Relaxed surfaces of CaSiO3 (Pm-3m)

Miller indices refer to the conventional cell with roughly a = 3.6 Å. A slab's termination, or an adsorbate's site, needn't be the most stable one. Unless it was free, the lattice is the bulk crystal's, which may come from another functional.

A (211) slab (7 Ca, 21 O and 7 Si atoms), relaxed in r2SCAN:
35
Lattice="5.0499 0 0 0 6.1849 0 0 0 25.2245" pbc="T T F"
O 4.94 5.919 7.184
Ca 4.976 1.829 8.006
O 2.446 1.884 8.321
Si 5.001 5.033 8.467
O 1.284 4.162 8.812
O 3.796 4.016 8.878
Si 2.452 3.005 9.573
Ca 2.451 0.041 9.723
O 4.961 6.176 9.713
O 1.104 2.11 10.411
O 3.665 2.041 10.503
O 2.449 4.164 11.079
Si 4.96 1.07 11.166
Ca 4.968 4.069 11.218
O 1.203 0.027 11.889
O 3.73 0.002 11.916
Ca 2.437 2.062 12.612
O 4.989 2.062 12.612
Si 2.456 5.154 12.612
O 1.203 4.096 13.336
O 3.73 4.121 13.309
Ca 4.968 0.054 14.006
Si 4.96 3.053 14.058
O 2.449 6.144 14.146
O 3.665 2.083 14.722
O 1.104 2.014 14.813
Ca 2.451 4.083 15.502
O 4.961 4.133 15.511
Si 2.452 1.118 15.652
O 3.796 0.107 16.347
O 1.284 6.146 16.412
Si 5.001 5.276 16.757
O 2.446 2.239 16.904
Ca 4.976 2.294 17.219
O 4.94 4.39 18.04

A (211) slab (7 Ca, 21 O and 7 Si atoms), relaxed in r2SCAN with the first 15 atoms held:
35
Lattice="5.0499 0 0 0 6.1849 0 0 0 24.4956" pbc="T T F"
O 1.262 2.062 10.426
O 3.787 2.062 10.426
Si 0 1.031 11.154
Ca 0 4.123 11.154
O 2.525 4.123 11.154
O 1.262 0 11.883
O 3.787 0 11.883
O 0 2.062 12.612
Ca 2.525 2.062 12.612
Si 2.525 5.154 12.612
O 1.262 4.123 13.341
O 3.787 4.123 13.341
Ca 0 0 14.07
O 2.525 0 14.07
Si 0 3.092 14.07
O 0.773 5.957 7.182
O 4.277 5.957 7.182
Ca 0 1.907 8.094
O 2.525 1.949 8.292
Si 0 5.076 8.435
O 1.244 4.103 8.901
O 3.805 4.103 8.901
Si 2.525 3.008 9.587
O 0 0.031 9.661
Ca 2.525 0.066 9.672
O 1.241 2.067 14.783
O 3.809 2.067 14.783
Ca 2.525 4.12 15.498
Si 2.525 1.127 15.633
O 0 4.1 15.59
O 1.259 0.041 16.307
O 3.791 0.041 16.307
O 2.525 2.243 16.91
Si 0 5.267 16.921
Ca 0 2.147 16.975

A (210) slab (14 Ca, 42 O and 14 Si atoms), relaxed in r2SCAN with the first 26 atoms held:
70
Lattice="7.1417 0 0 0 7.9846 0 0 0 26.1985" pbc="T T F"
O 1.785 0 11.502
O 5.356 0 11.502
O 0 3.992 11.502
Si 1.785 3.992 11.502
O 3.571 3.992 11.502
Si 5.356 3.992 11.502
O 1.785 2.395 12.301
O 5.356 2.395 12.301
Ca 0 6.388 12.301
Ca 3.571 6.388 12.301
O 0 0.798 13.099
Si 1.785 0.798 13.099
O 3.571 0.798 13.099
Si 5.356 0.798 13.099
O 1.785 4.791 13.099
O 5.356 4.791 13.099
Ca 0 3.194 13.898
Ca 3.571 3.194 13.898
O 1.785 7.186 13.898
O 5.356 7.186 13.898
O 1.785 1.597 14.696
O 5.356 1.597 14.696
O 0 5.589 14.696
Si 1.785 5.589 14.696
O 3.571 5.589 14.696
Si 5.356 5.589 14.696
O 6.256 2.352 7.363
O 1.574 3.903 7.5
Ca 7.057 0.065 7.628
Ca 3.419 5.343 8.132
O 3.693 2.754 8.18
O 5.459 6.374 8.312
O 1.599 6.538 8.32
Si 2.048 2.692 8.397
O 1.585 1.176 8.523
Si 5.207 2.277 8.515
Ca 7.141 4.841 8.907
O 5.252 0.781 9.156
O 5.533 3.202 9.847
Si 1.751 7.012 9.917
Si 5.3 7.104 9.87
O 3.49 7.16 9.905
O 1.759 3.14 9.971
O 0.018 7.343 9.961
O 1.708 5.545 10.711
O 5.392 5.6 10.734
Ca 3.545 1.526 10.814
Ca 0.028 1.574 10.765
Ca 3.599 0.023 15.433
Ca 7.115 0.071 15.385
O 1.821 3.981 15.465
O 5.279 4.036 15.488
O 3.589 2.239 16.238
O 5.33 6.442 16.227
O 7.061 2.422 16.293
Si 1.729 2.477 16.329
Si 5.322 2.57 16.281
O 1.962 6.38 16.351
O 1.681 0.816 17.043
Ca 3.57 4.74 17.292
O 5.156 0.421 17.675
Si 1.637 7.305 17.684
Si 5.619 6.889 17.802
O 5.17 3.044 17.878
O 1.889 3.208 17.887
O 0.122 6.828 18.018
Ca 6.99 4.239 18.067
Ca 3.486 1.532 18.57
O 5.145 5.679 18.698
O 2.685 7.229 18.836

A (221) slab (18 Ca, 54 O and 18 Si atoms), relaxed in r2SCAN with the first 36 atoms held:
90
Lattice="7.9846 0 0 -3.1939 9.5816 0 0 0 25.7325" pbc="T T F"
O 7.186 1.065 11.081
Si 2.395 3.46 11.081
O 6.388 3.46 11.081
O 5.589 5.855 11.081
Si 0.798 8.251 11.081
O 4.791 8.251 11.081
Ca 4.791 1.597 11.676
O 3.992 3.992 11.676
Ca 3.194 6.388 11.676
O 2.395 8.783 11.676
O 2.395 2.129 12.271
O 1.597 4.525 12.271
Si 5.589 4.525 12.271
O 0.798 6.92 12.271
O 0 9.315 12.271
Si 3.992 9.315 12.271
O 0.798 0.266 12.866
Ca 0 2.662 12.866
O -0.798 5.057 12.866
Ca -1.597 7.452 12.866
Si 2.395 0.798 13.461
O 6.388 0.798 13.461
O 5.589 3.194 13.461
Si 0.798 5.589 13.461
O 4.791 5.589 13.461
O 3.992 7.985 13.461
O 3.992 1.331 14.057
Ca 3.194 3.726 14.057
O 2.395 6.122 14.057
Ca 1.597 8.517 14.057
O 1.597 1.863 14.652
Si 5.589 1.863 14.652
O 0.798 4.258 14.652
O 0 6.654 14.652
Si 3.992 6.654 14.652
O -0.798 9.049 14.652
O -1.365 8.611 6.266
O 0.847 1.451 7.179
Ca 0.06 7.355 7.271
Si 1.586 0.062 7.422
O 2.421 8.349 7.522
Ca 6.7 0.693 7.631
O 3.865 2.909 7.708
O 1.752 5.861 7.706
Ca 1.587 3.573 7.953
O 3.048 0.331 8.199
Si 2.526 7.077 8.477
O -0.901 2.949 8.624
Si 3.881 1.659 8.698
O -1.532 6.374 8.728
O -2.501 8.928 8.701
Ca 4.834 4.585 9.096
O 4.001 6.774 9.132
O 5.277 1.183 9.334
Si -2.443 7.445 9.676
O 1.515 7.374 9.812
O 2.4 4.613 9.887
O 3.086 2.146 10.045
Si -0.757 2.454 10.13
Ca 0 5.511 10.347
O -0.742 8.009 10.447
O 0.787 2.853 10.506
Ca 1.526 0.527 10.603
O 6.985 2.59 15.194
Ca -1.562 4.932 15.172
O -2.304 7.122 15.197
Ca 4.66 9.515 15.492
O 4.154 5.179 15.685
Si 0.55 2.925 15.829
O 3.298 7.582 15.843
Si -0.885 7.881 15.799
O 5.523 0.718 15.903
Ca 1.631 6.002 16.545
O 2.869 3.249 16.561
O 0.79 8.214 16.57
O 0.077 4.215 16.891
O 0.431 1.741 16.989
O -1.693 8.668 16.992
Ca 2.516 1.103 17.094
Si 3.931 4.337 17.097
Si 1.873 9.326 17.24
O 5.461 3.739 17.363
O -1.318 6.073 17.766
Ca 4.695 7.263 17.845
Si -1.108 4.517 18.05
O 3.253 8.984 17.992
O 3.347 5.412 18.112
O 4.363 0.803 18.215
Ca 6.553 1.715 18.557
O -0.88 3.699 19.364

A (310) slab (20 Ca, 60 O and 20 Si atoms), relaxed in r2SCAN:
100
Lattice="7.1417 0 0 0 11.292 0 0 0 26.312" pbc="T T F"
O 3.041 6.708 6.633
O 0.25 6.937 6.691
Si 1.582 6.225 7.013
O 1.038 2.072 7.503
Ca 0.087 11.262 7.594
O 5.666 3.45 7.864
Ca 4.02 4.941 7.88
Ca 3.564 8.505 8.075
O 5.488 9.642 8.125
O 1.604 9.654 8.116
O 1.676 5.127 8.151
O 3.467 2.415 8.715
Ca 6.982 8.037 8.653
Si 1.866 2.072 8.826
Si 5.106 2.343 8.843
O 5.591 0.81 8.97
O 5.176 6.274 9.179
O 1.694 0.558 9.449
Ca 7.019 4.634 9.571
O 3.586 10.252 9.688
Si 1.793 10.104 9.758
Si 5.31 10.069 9.766
O 7.087 10.146 9.974
O 1.395 2.909 10.182
O 1.924 8.347 10.189
O 5.488 2.877 10.346
O 5.233 8.442 10.4
O 0.117 6.783 10.583
Si 5.13 6.718 10.814
Ca 3.504 1.025 11.022
Ca 7.057 1.105 10.98
O 3.443 6.728 11.104
Si 1.741 6.836 11.076
O 1.633 5.13 11.444
O 5.215 10.761 11.443
O 5.392 5.119 11.49
O 1.865 10.545 11.521
O 3.467 3.345 11.822
Si 5.252 3.434 11.96
Si 1.722 3.471 11.956
Ca 3.575 9.006 12.052
Ca 7.012 9.029 12.068
O 7.089 3.397 12.189
O 1.747 1.639 12.503
O 5.254 1.694 12.51
O 5.452 7.337 12.593
O 1.525 7.407 12.642
Ca 7.059 5.665 13.124
Si 1.73 11.239 13.142
O 7.089 11.276 13.059
Si 5.301 0.053 13.17
Ca 3.488 5.627 13.188
O 3.518 0.016 13.253
O 5.096 3.885 13.67
O 1.881 3.955 13.719
O 1.683 9.598 13.802
O 5.317 9.653 13.809
O 3.519 7.895 14.123
Ca 3.441 2.263 14.244
Ca 0.004 2.286 14.26
Si 5.293 7.821 14.356
Si 1.681 7.858 14.352
O 7.038 7.947 14.49
O 5.435 0.747 14.791
O 1.821 6.173 14.822
O 1.644 0.531 14.869
O 5.204 6.162 14.868
Si 5.312 4.456 15.236
O 7.014 4.564 15.208
Ca 3.487 10.187 15.332
Ca 7.075 10.267 15.29
Si 1.559 4.574 15.498
O 3.688 4.509 15.729
O 1.662 2.85 15.912
O 1.917 8.415 15.966
O 5.494 2.945 16.123
O 4.966 8.383 16.13
O 3.516 1.146 16.338
Si 1.739 1.223 16.546
O 0.016 1.04 16.624
Si 5.364 1.188 16.554
Ca 3.448 6.658 16.741
O 5.265 10.734 16.863
O 1.605 5.018 17.133
O 2.02 10.482 17.342
Si 1.535 8.949 17.469
Si 5.437 9.22 17.486
O 7.037 8.877 17.597
Ca 3.412 3.255 17.659
O 1.917 1.65 18.187
O 5.175 1.638 18.196
Ca 7.134 2.787 18.237
O 5.247 6.165 18.161
Ca 0.449 6.351 18.432
O 2.095 7.842 18.448
Ca 3.657 0.03 18.718
O 4.609 9.22 18.809
Si 5.153 5.067 19.299
O 3.82 4.355 19.621
O 6.612 4.584 19.679
